Relaxed surfaces of Hf3Sb4Co2Cu2 (P-4m2)

Miller indices refer to the conventional cell with roughly a = 4.3 Å, c = 12.1 Å. A slab's termination, or an adsorbate's site, needn't be the most stable one. Unless it was free, the lattice is the bulk crystal's, which may come from another functional.

A (001) slab (2 Co, 2 Cu, 3 Hf and 4 Sb atoms), relaxed in r2SCAN with the first 6 atoms held:
11
Lattice="4.281 0 0 0 4.281 0 0 0 25.4359" pbc="T T F"
Hf 0 0 10.524
Sb 2.14 2.14 10.524
Co 0 2.14 12.025
Sb 0 0 13.547
Hf 2.14 2.14 13.53
Cu 2.14 0 15.092
Sb 0 0 7.393
Hf 2.14 2.14 7.605
Co 2.14 0.001 9.034
Cu 0 1.235 15.823
Sb 2.14 2.251 16.676

A (110) slab (8 Co, 8 Cu, 12 Hf and 16 Sb atoms), relaxed in r2SCAN:
44
Lattice="6.0542 0 0 0 11.9801 0 0 0 27.1084" pbc="T T F"
Co 4.609 10.422 7.856
Sb 0.061 5.993 8.812
Sb 0.143 0.085 8.895
Sb 2.976 2.827 8.865
Sb 2.946 8.842 8.863
Hf 5.919 3.087 9.099
Hf 0.032 9.008 9.098
Hf 3.172 11.846 9.15
Cu 3.92 5.029 9.752
Cu 1.507 4.624 10.512
Cu 4.558 7.346 10.498
Co 4.6 1.492 10.597
Co 1.57 10.479 10.587
Hf 3.069 3.016 11.985
Hf 3.072 8.979 11.976
Hf 0.035 11.973 12.005
Sb 3.063 0.005 12.102
Sb 0.055 3.028 12.065
Sb 3.051 5.988 12.103
Sb 0.021 8.952 12.059
Co 1.55 1.523 13.541
Cu 1.534 7.447 13.539
Cu 4.561 4.533 13.57
Co 4.577 10.457 13.568
Sb 3.048 3.029 15.049
Sb 0.024 5.992 15.005
Sb 3.082 8.952 15.043
Sb 0.036 11.975 15.006
Hf 3.062 0.007 15.104
Hf 0.045 3.001 15.132
Hf 0.042 8.964 15.123
Co 4.597 1.501 16.521
Co 1.573 10.488 16.511
Cu 1.53 4.634 16.61
Cu 4.535 7.356 16.596
Cu 0.893 6.951 17.356
Hf 0.145 0.134 17.958
Hf 3.059 2.972 18.01
Hf 2.892 8.893 18.01
Sb 5.973 3.138 18.245
Sb 6.003 9.153 18.244
Sb 3.17 11.895 18.213
Sb 3.088 5.987 18.296
Co 1.582 1.558 19.252

A (100) slab (6 Co, 6 Cu, 9 Hf and 12 Sb atoms), relaxed in r2SCAN with the first 11 atoms held:
33
Lattice="4.281 0 0 0 11.9801 0 0 0 25.7024" pbc="T T F"
Hf 0 0 11.781
Co 2.14 1.501 11.781
Sb 0 3.024 11.781
Cu 2.14 7.412 11.781
Sb 0 8.956 11.781
Sb 2.14 0 13.921
Hf 2.14 3.006 13.921
Cu 0 4.568 13.921
Sb 2.14 5.99 13.921
Hf 2.14 8.974 13.921
Co 0 10.479 13.921
Sb 0 9.112 7.336
Sb 0 2.906 7.415
Cu 2.14 7.595 7.495
Hf 0 11.967 7.613
Co 2.14 1.49 7.705
Hf 2.14 3.011 9.613
Cu 0 4.586 9.568
Sb 2.14 6.01 9.575
Hf 2.14 8.963 9.587
Co 0 10.505 9.666
Sb 2.14 11.958 9.692
Sb 0 2.99 16.024
Co 2.14 1.578 16.057
Cu 2.14 7.356 16.106
Sb 0 8.924 16.059
Hf 0 11.952 16.108
Cu 0 4.716 17.928
Hf 2.14 3.028 18.041
Co 0 10.469 18.052
Hf 2.14 9.061 18.167
Sb 2.14 0.09 18.377
Sb 2.14 6.042 18.438

A (101) slab (6 Co, 6 Cu, 9 Hf and 12 Sb atoms), relaxed in r2SCAN with the first 13 atoms held:
33
Lattice="4.281 0 0 0 12.722 0 0 0 26.6154" pbc="T T F"
Sb 2.14 10.561 11.053
Cu 2.14 5.539 11.531
Hf 2.14 0.67 12.064
Sb 0 6.994 12.051
Cu 0 2.141 12.59
Sb 2.14 3.48 13.068
Hf 0 9.841 13.068
Co 2.14 11.255 13.574
Hf 2.14 6.29 14.073
Sb 0 12.688 14.086
Co 0 7.707 14.579
Sb 2.14 9.121 15.084
Cu 2.14 4.099 15.563
Cu 2.14 7.095 7.586
Sb 0 8.573 7.933
Hf 2.14 1.955 8.182
Cu 0 3.472 8.712
Sb 2.14 4.854 8.944
Hf 0 11.264 9.01
Co 2.14 12.696 9.574
Hf 2.14 7.752 10.004
Sb 0 1.327 10.096
Co 0 9.181 10.55
Sb 0 5.508 16.049
Hf 2.14 12.005 16.14
Cu 0 0.731 16.73
Hf 0 8.369 17.094
Sb 2.14 2.075 17.263
Co 2.14 9.815 17.563
Hf 2.14 4.828 18.073
Sb 0 11.15 18.078
Co 0 6.262 18.434
Sb 2.14 7.59 19.011
